Relaxed crystal structures

CdSe (F-43m), relaxed in HSEsol:
{"group": "F-43m", "cell": {"a": 6.07}, "sites": [["Cd", "4a", 0, 0, 0], ["Se", "4c", 0.25, 0.25, 0.25]]}

CuCd26Se26I (F-43m), relaxed in HSEsol:
{"group": "F-43m", "cell": {"a": 18.2}, "sites": [["I", "4a", 0, 0, 0], ["Cu", "4d", 0.75, 0.75, 0.75], ["Cd", "16e", 0.0939, 0.0939, 0.0939], ["Cd", "16e", 0.417, 0.417, 0.417], ["Cd", "24g", 0.0829, 0.25, 0.25], ["Cd", "48h", 0.9143, 0.9143, 0.7457], ["Se", "16e", 0.6726, 0.6726, 0.6726], ["Se", "16e", 0.3333, 0.3333, 0.3333], ["Se", "24f", 0.3329, 0, 0], ["Se", "48h", 0.1677, 0.1677, -0.0022]]}

KCd26Se26I (F-43m), relaxed in HSEsol:
{"group": "F-43m", "cell": {"a": 18.373}, "sites": [["I", "4a", 0, 0, 0], ["K", "4d", 0.75, 0.75, 0.75], ["Cd", "16e", 0.0942, 0.0942, 0.0942], ["Cd", "16e", 0.4169, 0.4169, 0.4169], ["Cd", "24g", 0.0831, 0.25, 0.25], ["Cd", "48h", 0.9183, 0.9183, 0.7476], ["Se", "16e", 0.6572, 0.6572, 0.6572], ["Se", "16e", 0.3333, 0.3333, 0.3333], ["Se", "24f", 0.3345, 0, 0], ["Se", "48h", 0.1675, 0.1675, -0.0015]]}

NaCd26Se26I (F-43m), relaxed in HSEsol:
{"group": "F-43m", "cell": {"a": 18.3}, "sites": [["I", "4a", 0, 0, 0], ["Na", "4d", 0.75, 0.75, 0.75], ["Cd", "16e", 0.094, 0.094, 0.094], ["Cd", "16e", 0.4168, 0.4168, 0.4168], ["Cd", "24g", 0.0829, 0.25, 0.25], ["Cd", "48h", 0.9167, 0.9167, 0.7467], ["Se", "16e", 0.664, 0.664, 0.664], ["Se", "16e", 0.3332, 0.3332, 0.3332], ["Se", "24f", 0.334, 0, 0], ["Se", "48h", 0.1675, 0.1675, -0.0018]]}

CuCd26Se26At (F-43m), relaxed in HSEsol:
{"group": "F-43m", "cell": {"a": 18.216}, "sites": [["At", "4a", 0, 0, 0], ["Cu", "4d", 0.75, 0.75, 0.75], ["Cd", "16e", 0.0953, 0.0953, 0.0953], ["Cd", "16e", 0.417, 0.417, 0.417], ["Cd", "24g", 0.083, 0.25, 0.25], ["Cd", "48h", 0.9143, 0.9143, 0.7457], ["Se", "16e", 0.6726, 0.6726, 0.6726], ["Se", "16e", 0.3333, 0.3333, 0.3333], ["Se", "24f", 0.333, 0, 0], ["Se", "48h", 0.168, 0.168, -0.0023]]}

AgCd26Se26At (F-43m), relaxed in HSEsol:
{"group": "F-43m", "cell": {"a": 18.277}, "sites": [["At", "4a", 0, 0, 0], ["Ag", "4d", 0.75, 0.75, 0.75], ["Cd", "16e", 0.0953, 0.0953, 0.0953], ["Cd", "16e", 0.4168, 0.4168, 0.4168], ["Cd", "24g", 0.0829, 0.25, 0.25], ["Cd", "48h", 0.9158, 0.9158, 0.7464], ["Se", "16e", 0.6675, 0.6675, 0.6675], ["Se", "16e", 0.3333, 0.3333, 0.3333], ["Se", "24f", 0.3336, 0, 0], ["Se", "48h", 0.1679, 0.1679, -0.002]]}

NaCd26Se26At (F-43m), relaxed in HSEsol:
{"group": "F-43m", "cell": {"a": 18.316}, "sites": [["At", "4a", 0, 0, 0], ["Na", "4d", 0.75, 0.75, 0.75], ["Cd", "16e", 0.0953, 0.0953, 0.0953], ["Cd", "16e", 0.4167, 0.4167, 0.4167], ["Cd", "24g", 0.0829, 0.25, 0.25], ["Cd", "48h", 0.9167, 0.9167, 0.7466], ["Se", "16e", 0.664, 0.664, 0.664], ["Se", "16e", 0.3332, 0.3332, 0.3332], ["Se", "24f", 0.334, 0, 0], ["Se", "48h", 0.1678, 0.1678, -0.0019]]}

NaCd26Se26At (F-43m), relaxed in HSE06:
{"group": "F-43m", "cell": {"a": 18.544}, "sites": [["At", "4a", 0, 0, 0], ["Na", "4d", 0.75, 0.75, 0.75], ["Cd", "16e", 0.0955, 0.0955, 0.0955], ["Cd", "16e", 0.4167, 0.4167, 0.4167], ["Cd", "24g", 0.0828, 0.25, 0.25], ["Cd", "48h", 0.9167, 0.9167, 0.7464], ["Se", "16e", 0.6641, 0.6641, 0.6641], ["Se", "16e", 0.3332, 0.3332, 0.3332], ["Se", "24f", 0.3341, 0, 0], ["Se", "48h", 0.1678, 0.1678, -0.0017]]}

CuCd26Se26Br (F-43m), relaxed in r2SCAN:
{"group": "F-43m", "cell": {"a": 18.359}, "sites": [["Br", "4a", 0, 0, 0], ["Cu", "4d", 0.75, 0.75, 0.75], ["Cd", "16e", 0.0913, 0.0913, 0.0913], ["Cd", "16e", 0.4171, 0.4171, 0.4171], ["Cd", "24g", 0.0827, 0.25, 0.25], ["Cd", "48h", 0.914, 0.914, 0.7457], ["Se", "16e", 0.6732, 0.6732, 0.6732], ["Se", "16e", 0.3334, 0.3334, 0.3334], ["Se", "24f", 0.3329, 0, 0], ["Se", "48h", 0.167, 0.167, -0.0021]]}

NaCd26Se26At (R3m), relaxed in HSEsol:
{"group": "R3m", "cell": {"a": 12.968, "c": 31.598}, "sites": [["At", "3a", 0, 0, -0.0001], ["Na", "3a", 0, 0, 0.0969], ["Se", "3a", 0, 0, 0.333], ["Se", "3a", 0, 0, 0.6673], ["Se", "18c", 0.3381, 0.0018, 0.0008], ["Se", "9b", 0.2227, -0.2227, 0.1109], ["Se", "9b", 0.556, -0.556, 0.1119], ["Se", "9b", 0.8822, -0.8822, 0.1119], ["Se", "9b", 0.1106, -0.1106, -0.1113], ["Se", "9b", 0.4438, -0.4438, -0.1116], ["Se", "9b", 0.7772, -0.7772, -0.1112], ["Cd", "3a", 0, 0, 0.4168], ["Cd", "3a", 0, 0, 0.7511], ["Cd", "18c", 0.3351, 0.0005, 0.085], ["Cd", "9b", 0.2215, -0.2215, 0.1944], ["Cd", "9b", 0.5547, -0.5547, 0.195], ["Cd", "9b", 0.8877, -0.8877, 0.1935], ["Cd", "9b", 0.1255, -0.1255, -0.0301], ["Cd", "9b", 0.4441, -0.4441, -0.0284], ["Cd", "9b", 0.7771, -0.7771, -0.028]]}

AgCd26Se26At (R3m), relaxed in HSEsol:
{"group": "R3m", "cell": {"a": 12.928, "c": 31.613}, "sites": [["At", "3a", 0, 0, 0.0034], ["Ag", "3a", 0, 0, 0.0997], ["Se", "3a", 0, 0, 0.3333], ["Se", "3a", 0, 0, 0.6671], ["Se", "18c", 0.3369, 0.0015, 0.0008], ["Se", "9b", 0.2225, -0.2225, 0.1112], ["Se", "9b", 0.5556, -0.5556, 0.1112], ["Se", "9b", 0.8868, -0.8868, 0.1113], ["Se", "9b", 0.1111, -0.1111, -0.112], ["Se", "9b", 0.444, -0.444, -0.1112], ["Se", "9b", 0.7774, -0.7774, -0.1112], ["Cd", "3a", 0, 0, 0.4168], ["Cd", "3a", 0, 0, 0.7507], ["Cd", "18c", 0.3329, 0.0003, 0.0847], ["Cd", "9b", 0.2216, -0.2216, 0.1944], ["Cd", "9b", 0.5547, -0.5547, 0.1943], ["Cd", "9b", 0.8889, -0.8889, 0.1933], ["Cd", "9b", 0.1234, -0.1234, -0.0306], ["Cd", "9b", 0.4443, -0.4443, -0.028], ["Cd", "9b", 0.7773, -0.7773, -0.0281]]}

AgCd26Se26At (Cm), relaxed in HSEsol:
{"group": "Cm", "cell": {"a": 22.386, "b": 12.923, "c": 12.922, "beta": 125.27}, "sites": [["At", "2a", -0.0008, 0, -0.0015], ["Ag", "2a", 0.7471, 0, 0.9125], ["Se", "2a", -0.0023, 0, 0.3336], ["Se", "2a", -0.0017, 0, 0.6619], ["Se", "2a", 0.3327, 0, -0.0013], ["Se", "2a", 0.3339, 0, 0.3334], ["Se", "2a", 0.3332, 0, 0.6663], ["Se", "2a", 0.6674, 0, 0.0001], ["Se", "2a", 0.6674, 0, 0.3336], ["Se", "2a", 0.6663, 0, 0.6666], ["Se", "4b", 0.0017, 0.336, 0.0009], ["Se", "4b", -0.0002, 0.3336, 0.3335], ["Se", "4b", 0.0003, 0.3337, 0.6658], ["Se", "4b", 0.3308, 0.3353, -0.0002], ["Se", "4b", 0.3334, 0.3341, 0.3327], ["Se", "4b", 0.3322, 0.3338, 0.6626], ["Se", "4b", 0.6678, 0.3301, 0.0006], ["Se", "4b", 0.6679, 0.3303, 0.334], ["Se", "4b", 0.6664, 0.3333, 0.6666], ["Cd", "2a", 0.0949, 0, 0.9053], ["Cd", "2a", 0.0939, 0, 0.2832], ["Cd", "2a", 0.0836, 0, 0.5827], ["Cd", "2a", 0.4166, 0, 0.917], ["Cd", "2a", 0.4167, 0, 0.2483], ["Cd", "2a", 0.4171, 0, 0.5837], ["Cd", "2a", 0.7485, 0, 0.246], ["Cd", "2a", 0.7469, 0, 0.5832], ["Cd", "4b", 0.0842, 0.3378, 0.9151], ["Cd", "4b", 0.0826, 0.3357, 0.251], ["Cd", "4b", 0.0847, 0.3358, 0.5836], ["Cd", "4b", 0.4035, 0.3083, 0.9061], ["Cd", "4b", 0.4155, 0.3306, 0.2462], ["Cd", "4b", 0.4168, 0.3307, 0.5817], ["Cd", "4b", 0.7515, 0.3311, 0.9177], ["Cd", "4b", 0.7517, 0.3333, 0.2508], ["Cd", "4b", 0.7498, 0.333, 0.5839]]}
